Relaxed surfaces of Bi12PbO20 (I23)

Miller indices refer to the conventional cell with roughly a = 10.3 Å. A slab's termination, or an adsorbate's site, needn't be the most stable one. Unless it was free, the lattice is the bulk crystal's, which may come from another functional.

A (110) slab (24 Bi, 40 O and 2 Pb atoms), relaxed in r2SCAN with the first 28 atoms held:
66
Lattice="8.9161 0 0 -2.972 8.4061 0 0 0 29.0572" pbc="T T F"
O 6.614 1.498 11.685
Bi 0.109 6.427 11.935
Bi 3.733 7.708 12.061
Bi 0.109 2.185 12.291
O 3.663 5.18 12.581
O 2.383 0.002 12.683
O 6.614 6.245 12.833
Bi 6.023 4.275 13.108
Bi 3.733 1.436 13.338
O -0.792 3.627 13.479
O 8.327 0.546 13.633
O 1.859 2.628 13.616
O 2.383 7.858 13.629
Bi 2.023 4.675 14.51
Bi -2.211 7.669 14.547
O 3.642 0.663 15.428
O 3.683 3.83 15.424
O 4.831 6.832 15.441
O 6.655 4.665 15.578
Bi 3.081 8.201 15.719
Bi -0.949 2.9 15.95
O 0.711 4.114 16.224
O 2.18 6.451 16.374
O 0.691 0.977 16.476
Bi 4.995 5.034 16.766
Bi 3.051 1.886 16.996
Bi 0.079 6.448 17.122
O 5.152 2.532 17.372
Bi 8.337 0.942 7.511
O 1.279 2.184 7.834
O -2.24 7.91 8.161
O 7.016 4.604 8.271
O 3.914 0.528 8.412
Bi 0.201 4.047 8.616
Bi 2.146 7.179 8.69
O 6.762 0.018 8.828
O 8.093 2.272 9.247
O 3.677 5.341 9.195
Bi 2.151 0.78 9.386
Bi 6.145 5.999 9.499
Bi 5.925 2.28 9.846
O -0.718 6.72 10.077
O 0.936 4.2 10.707
Pb 3.086 4.274 10.822
O 1.9 7.315 10.838
O 3.624 2.291 10.929
O 6.211 4.184 10.939
O 7.819 3.047 18.118
O 3.924 8.384 18.128
O 3.291 0.027 18.219
Pb 0.029 0.131 18.236
O 6.62 6.486 18.35
O 0.631 5.766 18.98
Bi 6.119 2.143 19.211
Bi 0.635 3.59 19.558
Bi 2.991 6.492 19.671
O 5.388 4.185 19.81
O 0.838 1.044 19.862
O 3.707 2.179 20.229
Bi 3.081 0.213 20.367
Bi 6.721 5.742 20.442
O 2.165 8.069 20.645
O -0.97 3.946 20.787
O 2.261 4.728 20.896
O 4.605 6.137 21.223
Bi 4.054 3.971 21.546

A (110) slab (24 Bi, 40 O and 2 Pb atoms), relaxed in r2SCAN with the first 26 atoms held:
66
Lattice="8.9161 0 0 -2.972 8.4061 0 0 0 28.8945" pbc="T T F"
Bi 2.023 4.675 11.898
Bi -2.211 7.669 11.935
O 3.642 0.663 12.816
O 3.683 3.83 12.812
O 4.831 6.832 12.829
O 6.655 4.665 12.966
Bi 3.081 8.201 13.108
Bi -0.949 2.9 13.338
O 0.711 4.114 13.612
O 2.18 6.451 13.762
O 0.691 0.977 13.864
Bi 4.995 5.034 14.155
Bi 3.051 1.886 14.385
Bi 0.079 6.448 14.51
O 5.152 2.532 14.761
Pb 0 0 15.557
O 3.34 0 15.557
O 6.843 0 15.557
O -1.113 3.149 15.557
O -2.281 6.452 15.557
O 0.67 5.701 16.353
Bi 6.053 2.224 16.604
Bi 0.761 3.505 16.729
Bi 3.081 6.388 16.959
O 0.691 0.977 17.249
O 5.355 4.205 17.351
O -1.228 7.061 7.236
Bi 5.364 2.324 7.488
Pb 2.6 4.675 8.086
O 6.064 4.096 8.273
O 1.782 7.105 8.424
O 3.551 2.407 8.529
Bi -0.266 6.612 8.833
O 6.354 1.368 9.031
O 0.576 4.701 9.166
Bi 3.636 7.616 9.45
Bi 0.04 2.266 9.751
O 3.625 5.191 10.005
O -2.103 6.185 10.235
O -0.539 8.267 10.186
Bi 5.792 4.345 10.353
Bi 3.704 1.469 10.614
O 8.365 0.5 10.951
O 1.796 2.559 11.068
O -1.012 3.354 11.1
O 2.437 7.829 11.121
O 3.599 2.094 17.544
Bi 2.92 0.166 17.683
Bi 6.693 5.696 17.856
O 4.906 6.874 18.174
O 2.19 7.757 18.305
O -0.588 3.619 18.367
O 2.459 4.918 18.541
Bi 7.887 0.571 19.183
Bi 3.837 3.519 19.328
O 1.887 2.658 20.11
O 6.57 5.022 20.132
O -2.319 8.042 20.131
Bi 2.08 6.84 20.255
O 3.576 0.224 20.431
Bi -0.118 3.875 20.372
O 3.901 7.807 20.741
O -0.683 2.011 20.915
O 3.72 5.152 21.023
Bi 1.863 0.936 21.318
Bi 5.43 6.239 21.407

A (111) slab (48 Bi, 80 O and 4 Pb atoms), relaxed in r2SCAN with the first 62 atoms held:
132
Lattice="14.5599 0 0 7.2799 12.6092 0 0 0 25.3888" pbc="T T F"
Bi 15.962 5.034 10.367
Bi 10.939 8.878 10.367
Bi 16.779 11.306 10.367
O 15.356 2.532 10.523
O 9.075 10.654 10.523
O 19.249 12.033 10.523
O 12.765 4.205 10.727
O 19.095 8.952 10.727
O 11.819 12.061 10.727
Pb 14.56 8.406 11.315
Bi 8.327 2.245 11.394
Bi 13.513 2.224 11.425
Bi 5.061 4.275 11.394
Bi 8.452 6.089 11.394
Bi 20.438 10.591 11.425
Bi 9.729 12.404 11.425
O 7.28 4.203 11.684
O 6.484 1.498 11.985
O 17.151 4.665 12.027
O 10.021 4.866 11.985
O 5.335 6.245 11.985
O 14.56 6.452 12.006
O 10.025 8.033 12.027
O 12.867 9.383 12.006
O 16.252 9.383 12.006
O 16.504 12.52 12.027
Bi 12.111 5.639 12.076
Bi 18.181 7.669 12.076
Bi 13.388 11.911 12.076
O 0 0 12.215
O 14.56 3.149 13.174
O 10.007 11.035 13.174
O 19.112 11.035 13.174
Bi 10.939 0.472 13.339
Bi 2.219 2.9 13.339
Bi 8.682 9.237 13.339
O 9.075 2.248 13.495
O 4.689 3.627 13.495
O 8.076 6.735 13.495
O 4.535 0.546 13.699
O 11.819 3.655 13.699
O 5.485 8.408 13.699
Pb 0 0 14.287
Bi 5.878 2.185 14.397
Bi 9.729 3.998 14.397
Bi 6.233 6.427 14.397
Bi 15.607 6.448 14.366
Bi 12.341 8.479 14.366
Bi 15.732 10.292 14.366
O 14.56 8.406 14.656
O 1.692 0.977 14.978
O 12.867 0.977 14.978
Bi 13.388 3.505 15.048
O 16.504 4.114 14.999
O 13.764 5.701 14.957
O 9.871 8.868 14.999
O 17.301 9.069 14.957
Bi 19.391 9.842 15.048
O 12.615 10.448 14.957
O 7.28 10.655 14.978
Bi 10.901 11.872 15.048
O 17.304 12.236 14.999
O 9.722 2.68 7.388
O 4.74 2.85 7.388
O 7.378 7.08 7.388
Bi 8.454 0.915 7.625
Bi 3.845 4.831 7.625
Bi 9.541 6.864 7.625
Pb 7.28 4.203 7.67
O 5.885 0.072 7.751
O 11.555 5.06 7.751
O 16.409 6.118 7.757
O 4.4 7.476 7.751
O 11.654 7.949 7.757
O 15.617 11.152 7.757
Bi 12.984 6.544 8.4
Bi 16.96 7.972 8.4
Bi 13.736 10.702 8.4
Bi 12.319 0.093 8.536
Bi 1.201 1.895 8.536
Bi 8.32 10.622 8.536
O 0 0 8.801
O 2.748 0.657 9.04
Bi 4.988 1.481 8.961
O 12.617 2.052 9.04
O 7.271 2.19 8.957
Bi 10.784 3.579 8.961
O 5.541 5.218 8.957
O 9.028 5.202 8.957
Bi 6.069 7.549 8.961
O 6.474 9.901 9.04
O 9.858 0.502 9.141
O 2.786 3.821 9.141
O 9.196 8.286 9.141
O 14.56 8.406 9.249
O 11.921 6.859 10.259
O 17.219 6.894 10.259
O 14.54 11.465 10.259
O 7.28 4.203 15.11
O 9.932 2.648 16.152
O 4.607 2.684 16.152
O 7.301 7.277 16.152
O 15.934 6.696 16.534
O 12.392 8.071 16.534
O 15.354 10.451 16.534
Bi 8.776 0.83 16.621
Bi 3.61 4.594 16.621
O 11.927 4.749 16.642
Bi 9.453 7.186 16.621
O 19.043 7.955 16.642
O 12.709 12.515 16.642
Bi 12.338 0.242 17.141
Bi 1.321 1.803 17.141
Bi 8.181 10.564 17.141
Pb 7.28 4.203 17.214
Bi 13.678 6.503 17.211
Bi 16.649 8.594 17.211
Bi 13.352 10.122 17.211
O 0 0 17.453
O 2.848 0.526 17.595
O 12.68 2.203 17.595
O 6.312 9.88 17.595
O 7.256 2.201 17.711
O 5.558 5.225 17.711
O 9.026 5.184 17.711
Bi 4.799 1.43 17.908
Bi 10.922 3.441 17.908
Bi 6.119 7.738 17.908
O 10.253 0.717 18.023
O 2.774 3.372 18.023
O 14.56 8.406 18.042
O 8.813 8.521 18.023

A (211) slab (36 Bi, 60 O and 3 Pb atoms), relaxed in r2SCAN with the first 36 atoms held:
99
Lattice="8.9161 0 0 0 14.5599 0 0 0 27.6132" pbc="T T F"
O 0.67 6.484 11.433
Bi 6.023 1.172 11.821
O 6.614 12.615 11.977
Bi 3.081 5.878 12.12
O 6.635 7.28 12.184
Bi 0.079 8.327 12.18
O 2.18 9.075 12.183
Bi 0.109 13.513 12.159
O 8.124 0.796 12.467
O 4.831 4.553 12.563
O 4.831 10.007 12.563
Bi 2.023 2.219 12.835
O 1.859 0 13.084
Bi 6.705 10.901 13.401
Bi 3.733 13.388 13.44
O 2.18 4.689 13.562
O 2.383 11.819 13.59
O 6.655 2.745 13.765
Bi 3.081 9.729 13.933
O 3.683 1.945 14.049
O 0.368 7.28 14.138
O 3.871 7.28 14.138
Pb 5.944 7.28 14.138
O 8.327 12.765 14.14
Bi 0.079 5.061 14.211
O 0.711 2.591 14.6
Bi 4.995 3.659 14.61
O 5.355 11.815 14.684
O 0.67 10.021 14.801
Bi 7.967 1.402 14.969
O 6.635 5.588 15.115
O 6.635 8.972 15.115
Bi 0.761 12.111 15.574
O 3.642 13.764 15.636
Bi 0.079 8.452 16.024
O 0.67 5.335 16.18
O 6.694 13.407 7.625
Bi 6.08 0.775 7.849
O 8.168 1.345 8.058
Bi 0.079 13.469 8.118
O 3.78 0.868 8.24
Bi 6.365 6.309 8.153
O 1.659 3 8.46
O 5.656 8.2 8.476
Bi 7.916 9.482 8.749
O 2.09 12.476 8.74
O 8.127 7.249 8.83
Bi 3.553 3.07 9.298
O 8.221 4.592 9.417
Bi 0.927 5.873 9.373
O 8.207 12.069 9.484
O 3.823 10.227 9.607
Bi 0.068 2.337 9.661
Pb 2.947 14.275 9.704
O 0.819 0.075 9.883
O 6.166 0.075 9.944
O 5.472 5.612 9.914
Bi 6.065 12.333 9.925
O 0.675 9.279 9.956
O 6.707 9.866 10.442
Bi 2.13 11.032 10.423
O 6.387 2.783 10.578
O 2.407 4.485 10.618
Bi 4.907 8.709 10.555
O 3.368 1.627 10.864
O 3.654 12.941 11.104
Bi 6.728 4.785 11.349
Bi 3.172 6.215 16.235
Bi 3.022 1.068 16.318
Bi 5.967 13.134 16.299
O 0.755 0.073 16.4
O 5.2 1.763 16.383
O 7.783 11.744 16.726
O 7.822 2.766 16.77
O 2.18 8.012 16.782
Bi 5.072 9.552 17.024
O 4.804 7.272 17.188
Bi 6.785 6.123 17.363
Bi 0.629 3.857 17.738
O 5.332 4.622 17.754
O 5.269 11.893 17.822
Bi 6.211 2.227 18.114
O 6.787 9.192 18.09
O 0.647 9.809 18.132
O 6.979 0.144 18.222
O 3.355 0.036 18.266
O 2.502 5.488 18.339
Pb 0.109 14.474 18.374
Bi 3.093 12.34 18.605
O 8.062 4.865 18.695
Bi 7.853 10.992 18.708
O 3.635 9.764 18.794
Bi 2.079 8.474 18.886
O 0.697 12.573 18.88
O 3.711 2.732 19.135
Bi 4.058 4.707 19.451
O 1.031 1.193 19.723
Bi 3.036 0.751 20.24
O 3.299 13.146 20.474

A (301) slab (48 Bi, 80 O and 4 Pb atoms), relaxed in r2SCAN with the first 44 atoms held:
132
Lattice="10.2954 0 0 5.1477 16.2784 0 0 0 27.3873" pbc="T T F"
Bi 4.985 0.485 11.366
O 10.189 3.771 11.621
Bi 10.458 5.828 11.614
O 7.651 7.603 11.711
O 2.644 7.804 11.779
Pb 5.148 13.023 12.066
O 7.792 1.963 12.353
O 2.504 2.164 12.42
Bi 5.31 3.939 12.517
O 5.042 5.996 12.511
Bi 10.133 9.282 12.766
O 6.344 11.509 12.823
O 8.918 15.565 12.801
O 1.929 5.292 12.882
O 11.673 15.498 13.002
Bi 13.623 16.206 12.955
O 13.515 10.583 13.286
Bi 6.968 16.103 13.264
O 5.254 8.61 13.382
Bi 3.301 6.933 13.543
Bi 6.995 7.241 13.646
O 14.246 13.78 13.58
Bi 12.142 12.293 13.741
O 9.099 5.755 13.808
Bi 8.449 12.601 13.844
O 10.401 10.924 14.005
Bi 1.82 3.431 14.123
O 8.367 8.951 14.102
Bi 8.475 3.328 14.432
O 6.525 4.037 14.385
O 7.076 14.242 14.505
O 3.77 3.97 14.586
O 11.492 8.025 14.565
Bi 4.985 10.252 14.622
O 10.189 13.538 14.877
Bi 10.458 15.595 14.87
O 2.504 1.092 14.967
O 7.792 1.293 15.034
Pb 10.295 6.511 15.321
O 7.792 11.73 15.609
O 12.799 11.931 15.676
Bi 5.31 13.706 15.773
O 5.042 15.763 15.766
Bi 4.985 2.771 16.021
O 4.032 1.976 7.233
Bi 12.871 8.512 7.389
Bi 6.154 8.853 7.474
O 5.514 10.801 7.451
Bi 7.005 0.377 7.712
O 2.737 6.318 7.754
O 10.843 7.867 7.884
Bi 3.142 0.039 8.034
Bi 10.817 5.817 8.024
O 1.281 0.813 8.198
O 8.817 1.026 8.318
O 12.587 14.696 8.292
O 5.619 5.149 8.431
Pb 4.993 3.203 8.491
Bi 5.619 12.596 8.522
O 4.467 8.253 8.563
O 7.55 14.171 8.646
O 12.487 9.837 8.974
O 7.404 8.831 9.104
O 6.216 1.619 9.311
O 10.233 12.422 9.292
Bi 10.338 10.35 9.448
Bi 15.244 15.958 9.371
O 9.128 5.731 9.542
Bi 3.672 6.072 9.688
O 7.059 11.756 9.788
O 11.799 5.51 9.893
Bi 7.166 6.274 9.998
O 3.248 0.76 10.067
Bi 12.149 13.89 10.148
O 10.348 15.094 10.14
O 3.875 3.87 10.169
O 4.244 12.348 10.269
Bi 8.5 13.418 10.326
Bi 1.807 2.502 10.462
Bi 8.525 2.791 10.591
O 10.32 1.168 10.837
O 13.418 15.517 10.892
Bi 6.873 9.875 10.995
Bi 3.207 9.794 11.109
O 7.105 4.508 11.281
O 8.851 10.407 11.35
O 11.524 10.538 11.284
O 6.423 14.495 11.396
O 11.57 5.039 15.991
O 3.704 9.128 16.039
O 6.376 8.996 16.104
O 12.253 15.024 16.107
Bi 8.355 9.74 16.278
Bi 12.02 9.658 16.394
O 10.32 2.088 16.55
O 8.268 4.016 16.495
Bi 8.526 0.465 16.796
Bi 1.807 0.754 16.926
Bi 3.352 6.116 17.062
O 9.392 7.185 17.119
O 5.199 4.44 17.247
Bi 7.001 5.643 17.241
O 9.02 15.665 17.219
O 3.248 2.495 17.321
Bi 12.315 13.259 17.39
O 6.652 14.023 17.494
O 12.207 7.778 17.6
Bi 8.821 13.463 17.698
O 14.276 13.803 17.846
Bi 5.19 9.184 17.939
Bi 10.096 3.577 18.015
O 6.213 1.639 18.081
O 5.085 7.113 18.096
O 12.554 10.701 18.284
O 7.341 9.702 18.412
O 2.403 5.362 18.741
O 9.619 11.284 18.828
Pb 4.989 0.054 18.898
Bi 10.767 6.937 18.865
O 10.766 14.388 18.953
O 8.818 2.229 19.068
O 7.437 4.837 19.097
O 1.281 2.444 19.188
Bi 3.142 3.216 19.353
Bi 5.671 13.719 19.364
O 5.696 11.668 19.509
O 7.886 13.217 19.633
Bi 7.007 2.878 19.678
O 10.66 8.732 19.936
Bi 11.305 10.677 19.915
Bi 7.726 11.024 19.999
O 4.021 1.274 20.158

A (310) slab (48 Bi, 80 O and 4 Pb atoms), relaxed in r2SCAN with the first 66 atoms held:
132
Lattice="10.2954 0 0 -5.1477 16.2784 0 0 0 29.2785" pbc="T T F"
O 6.344 2.499 11.498
O 2.644 15.991 11.719
O 7.076 5.695 11.792
O 5.254 11.707 11.854
O -2.644 15.924 11.92
O 6.525 8.83 12.23
O -1.929 10.987 12.195
Bi 1.847 1.58 12.281
O 3.951 4.769 12.255
Bi 5.31 6.963 12.328
O 3.77 9.032 12.298
O -0.106 6.067 12.496
Bi -0.163 12.323 12.527
Bi 8.449 1.477 12.59
Bi 1.82 8.569 12.836
Bi -1.82 8.878 12.939
Pb 5.148 3.256 13.011
Bi 3.327 13.912 13.084
Bi -3.327 14.221 13.187
Bi 8.449 5.034 13.433
O -0.106 0.445 13.527
Bi 4.985 10.467 13.496
Bi 1.847 4.931 13.741
O -1.378 13.758 13.725
Bi 0.163 15.827 13.695
O 3.951 1.742 13.768
O 3.219 11.803 13.828
O 1.378 13.959 13.792
O 2.504 6.866 14.103
O 7.076 0.816 14.231
O 0.106 11.083 14.168
O 7.792 6.799 14.304
O 6.344 4.013 14.525
O 6.344 12.266 14.753
O -2.504 9.48 14.974
O -3.219 15.462 15.047
O 0.106 5.195 15.11
O 2.504 9.413 15.175
O 1.378 2.319 15.486
O 3.219 4.475 15.451
Bi 1.847 11.347 15.537
O 3.951 14.536 15.51
Bi 0.163 0.451 15.584
O 8.918 2.52 15.553
Bi 4.985 5.811 15.782
Bi -1.847 11.244 15.846
O -0.106 15.834 15.752
Bi 6.968 2.058 16.091
Bi 3.327 2.366 16.194
Bi -1.82 7.401 16.34
Pb 5.148 13.023 16.267
Bi 1.82 7.71 16.443
Bi -1.847 14.801 16.688
Bi -0.163 3.956 16.752
O -0.106 10.212 16.782
O 3.77 7.247 16.981
O 6.525 7.448 17.048
Bi 5.31 9.316 16.95
O 3.951 11.509 17.024
Bi 1.847 14.698 16.997
O 8.367 5.292 17.083
O 7.651 0.354 17.359
O 5.254 4.572 17.424
O -3.219 10.583 17.487
O 2.644 0.287 17.56
O -3.951 13.78 17.781
Bi 7.04 1.664 7.523
O 7.754 3.485 8.111
Bi 0.121 13.47 8.219
O 1.924 12.504 8.61
O 5.338 1.835 8.686
O 2.406 5.939 8.728
O 1.703 9.344 8.656
O 8.425 1.005 8.965
O -1.43 15.109 9.028
O 1.202 15.24 9.035
O 6.057 12.986 9.066
Bi 3.224 7.751 9.259
O -0.899 11.84 9.288
Bi -0.314 2.632 9.375
Pb 0.037 9.977 9.657
Bi -3.419 14.786 9.731
Bi 3.13 15.142 9.799
Bi 3.298 4.357 10.024
Bi 6.832 4.209 10.084
Bi 3.002 11.476 10.09
Bi 4.726 0.497 10.187
O 4.777 6.624 10.348
Bi 0.171 6.204 10.432
O 3.112 1.968 10.509
Bi -3.367 11.482 10.453
O 8.825 3.865 10.628
O 1.324 4.22 10.65
O -0.902 8.42 10.597
O 0.042 1.337 10.959
O 1.951 7.332 10.994
O 2.643 13.307 11.11
O -2.63 13.386 11.124
O 1.365 10.668 11.226
O 1.365 5.61 18.052
O 7.666 2.893 18.155
O 2.643 2.972 18.169
O 1.952 8.947 18.284
O 0.043 14.941 18.32
O 1.324 12.058 18.628
O -1.471 12.414 18.65
O -0.9 7.858 18.68
Bi 6.928 4.797 18.825
Bi 0.171 10.074 18.846
O 3.114 14.311 18.769
O 4.777 9.654 18.931
Bi 4.727 15.781 19.091
Bi 3.002 4.802 19.188
Bi -3.463 12.07 19.195
Bi 3.298 11.922 19.254
Bi 3.131 1.137 19.479
Bi 6.877 1.492 19.547
Pb 0.037 6.301 19.621
Bi -0.313 13.646 19.903
O -0.9 4.439 19.99
Bi 3.224 8.527 20.02
O 1.203 1.039 20.245
O 8.866 1.17 20.249
O 6.056 3.292 20.211
O -1.87 15.273 20.312
O 2.406 10.34 20.55
O 1.704 6.934 20.621
O 5.338 14.443 20.592
O 1.923 3.775 20.668
Bi 0.121 2.809 21.059
O -2.541 12.793 21.168
Bi -3.255 14.614 21.755
